Relaxed structures from a DFT study of the etch step (*Si)3Si• + SF6(g) → (*Si)3SiF + SF5(g) (the dangling bond taking F from SF6) on Si(111), with one F on each top Si atom

They can include metastable forms and reference structures, such as a clean host or a free molecule. Learned potentials proposed many of the starting structures, and made any amorphous part.

A slab (F14H9SSi54, net moment 1 μB), relaxed in r2SCAN+rVV10 with the first 27 atoms held:
78
Lattice="11.531 0 0 -5.7655 9.9861 0 0 0 27.5" pbc="T T F"
H 1.922 1.11 6
H 5.765 1.11 6
H 9.609 1.11 6
H 0 4.438 6
H 3.844 4.438 6
H 7.687 4.438 6
H -1.922 7.767 6
H 1.922 7.767 6
H 5.766 7.767 6
Si 1.922 1.11 7.495
Si 5.765 1.11 7.495
Si 9.609 1.11 7.495
Si 0 4.438 7.495
Si 3.844 4.438 7.495
Si 7.687 4.438 7.495
Si -1.922 7.767 7.495
Si 1.922 7.767 7.495
Si 5.766 7.767 7.495
Si 0 0 8.28
Si 3.844 0 8.28
Si 7.687 0 8.28
Si -1.922 3.329 8.28
Si 1.922 3.329 8.28
Si 5.766 3.329 8.28
Si -3.844 6.657 8.28
Si 0 6.657 8.28
Si 3.844 6.657 8.28
Si 0 0 10.629
Si 7.689 0.001 10.629
Si 1.924 3.329 10.632
Si 5.764 3.33 10.633
Si 9.609 3.327 10.629
Si -3.843 6.659 10.625
Si 0.001 6.657 10.621
Si 3.846 6.655 10.633
Si -1.923 9.984 10.625
Si 0.001 2.219 11.414
Si 3.845 2.212 11.418
Si 7.686 2.22 11.42
Si -1.919 5.549 11.402
Si 5.773 5.549 11.422
Si 1.918 5.55 11.414
Si -3.843 8.876 11.413
Si 0.001 8.874 11.402
Si 3.845 8.875 11.414
Si -0.001 2.218 13.77
Si 3.844 2.221 13.778
Si 7.685 2.22 13.779
Si 1.92 5.549 13.773
Si 5.766 5.545 13.784
Si -1.918 5.551 13.752
Si -3.843 8.876 13.77
Si -0.001 8.872 13.753
Si 3.844 8.877 13.77
Si 1.922 1.11 14.53
Si 5.764 1.099 14.523
Si 9.609 1.109 14.532
Si -0.002 4.438 14.524
Si 3.84 4.44 14.469
Si 7.699 4.443 14.526
Si -1.919 7.765 14.52
Si 1.922 7.769 14.524
Si 5.765 7.767 14.532
F 1.923 1.113 16.135
F 5.757 1.051 16.126
F 9.609 1.109 16.136
F -0.009 4.439 16.128
F 7.75 4.467 16.13
F -1.911 7.76 16.124
F 1.917 7.774 16.128
F 5.763 7.769 16.136
F 5.254 3.697 17.342
F 6.97 2.57 18.219
F 4.884 2.016 18.756
S 5.735 3.336 18.813
F 6.576 4.662 18.855
F 4.493 4.108 19.394
F 6.204 2.98 20.268

A slab (F14H9SSi54, net moment 1 μB), relaxed in r2SCAN+rVV10 with the first 27 atoms held:
78
Lattice="11.531 0 0 -5.7655 9.9861 0 0 0 27.5" pbc="T T F"
H 1.922 1.11 6
H 5.765 1.11 6
H 9.609 1.11 6
H 0 4.438 6
H 3.844 4.438 6
H 7.687 4.438 6
H -1.922 7.767 6
H 1.922 7.767 6
H 5.766 7.767 6
Si 1.922 1.11 7.495
Si 5.765 1.11 7.495
Si 9.609 1.11 7.495
Si 0 4.438 7.495
Si 3.844 4.438 7.495
Si 7.687 4.438 7.495
Si -1.922 7.767 7.495
Si 1.922 7.767 7.495
Si 5.766 7.767 7.495
Si 0 0 8.28
Si 3.844 0 8.28
Si 7.687 0 8.28
Si -1.922 3.329 8.28
Si 1.922 3.329 8.28
Si 5.766 3.329 8.28
Si -3.844 6.657 8.28
Si 0 6.657 8.28
Si 3.844 6.657 8.28
Si 0.001 0.001 10.628
Si 7.688 0 10.628
Si -1.921 3.328 10.63
Si 1.924 3.331 10.633
Si 5.762 3.328 10.632
Si -3.839 6.656 10.624
Si -0.001 6.658 10.626
Si 3.844 6.654 10.631
Si -1.923 9.984 10.624
Si 0.002 2.22 11.415
Si 3.843 2.21 11.417
Si 7.687 2.219 11.413
Si -1.919 5.547 11.417
Si 1.917 5.553 11.419
Si 5.774 5.55 11.412
Si -3.843 8.873 11.409
Si -0.001 8.877 11.409
Si 3.845 8.875 11.41
Si 0.002 2.219 13.772
Si 3.841 2.217 13.776
Si 7.688 2.219 13.769
Si -1.917 5.544 13.776
Si 5.769 5.547 13.768
Si 1.926 5.552 13.78
Si -3.844 8.87 13.763
Si -0.002 8.879 13.764
Si 3.846 8.879 13.765
Si 1.92 1.101 14.527
Si 5.766 1.111 14.529
Si 9.61 1.109 14.527
Si 0.01 4.436 14.537
Si 3.85 4.438 14.451
Si 7.688 4.436 14.53
Si -1.92 7.766 14.525
Si 1.923 7.776 14.526
Si 5.764 7.763 14.526
F 1.907 1.075 16.131
F 5.767 1.112 16.134
F 9.609 1.106 16.131
F 0.019 4.431 16.142
F 7.679 4.433 16.135
F -1.92 7.771 16.129
F 1.917 7.803 16.13
F 5.758 7.759 16.131
F 2.821 3.333 17.506
F 2.836 5.561 17.528
F 4.732 4.431 17.828
S 3.316 4.433 18.527
F 1.902 4.436 19.206
F 3.797 3.307 19.507
F 3.812 5.534 19.529

A slab (F14H9SSi54, net moment 1 μB), relaxed in r2SCAN+rVV10 with the first 27 atoms held:
78
Lattice="11.531 0 0 -5.7655 9.9861 0 0 0 27.5" pbc="T T F"
H 1.922 1.11 6
H 5.765 1.11 6
H 9.609 1.11 6
H 0 4.438 6
H 3.844 4.438 6
H 7.687 4.438 6
H -1.922 7.767 6
H 1.922 7.767 6
H 5.766 7.767 6
Si 1.922 1.11 7.495
Si 5.765 1.11 7.495
Si 9.609 1.11 7.495
Si 0 4.438 7.495
Si 3.844 4.438 7.495
Si 7.687 4.438 7.495
Si -1.922 7.767 7.495
Si 1.922 7.767 7.495
Si 5.766 7.767 7.495
Si 0 0 8.28
Si 3.844 0 8.28
Si 7.687 0 8.28
Si -1.922 3.329 8.28
Si 1.922 3.329 8.28
Si 5.766 3.329 8.28
Si -3.844 6.657 8.28
Si 0 6.657 8.28
Si 3.844 6.657 8.28
Si -0.001 0.001 10.629
Si 7.688 0 10.629
Si -1.921 3.327 10.629
Si 1.924 3.33 10.634
Si 5.762 3.328 10.632
Si -3.842 6.658 10.62
Si 0 6.659 10.626
Si 3.841 6.654 10.633
Si -1.921 9.984 10.626
Si 0.002 2.219 11.419
Si 3.843 2.211 11.422
Si 7.687 2.219 11.414
Si -1.922 5.549 11.403
Si 1.915 5.549 11.423
Si 5.773 5.551 11.408
Si -3.842 8.874 11.404
Si 0.001 8.876 11.414
Si 3.844 8.875 11.414
Si 0.002 2.219 13.778
Si 3.844 2.222 13.783
Si 7.689 2.218 13.77
Si 1.922 5.544 13.785
Si -1.923 5.551 13.755
Si 5.774 5.552 13.763
Si -3.841 8.875 13.756
Si 0.002 8.877 13.772
Si 3.844 8.876 13.77
Si 1.922 1.101 14.53
Si 5.767 1.111 14.533
Si 9.61 1.108 14.53
Si -0.01 4.44 14.531
Si 3.859 4.446 14.455
Si 7.692 4.438 14.523
Si -1.921 7.766 14.521
Si 1.925 7.766 14.532
Si 5.769 7.769 14.523
F 1.912 1.047 16.134
F 5.769 1.114 16.138
F 9.608 1.106 16.134
F 7.691 4.441 16.127
F -0.068 4.455 16.135
F -1.927 7.762 16.125
F 1.929 7.766 16.137
F 5.772 7.766 16.127
F 2.442 3.671 17.079
F 3.642 2.344 18.406
F 3.886 4.55 18.527
S 2.669 3.556 18.647
F 1.455 2.567 18.745
F 1.7 4.773 18.866
F 2.901 3.448 20.195
